Relaxed crystal structures

MnPd2Al4 (R-3m), relaxed in r2SCAN:
{"group": "R-3m", "cell": {"a": 4.268, "c": 20.45}, "sites": [["Mn", "3a", 0, 0, 0], ["Pd", "6c", 0, 0, 0.2536], ["Al", "6c", 0, 0, 0.1296], ["Al", "6c", 0, 0, 0.3851]]}
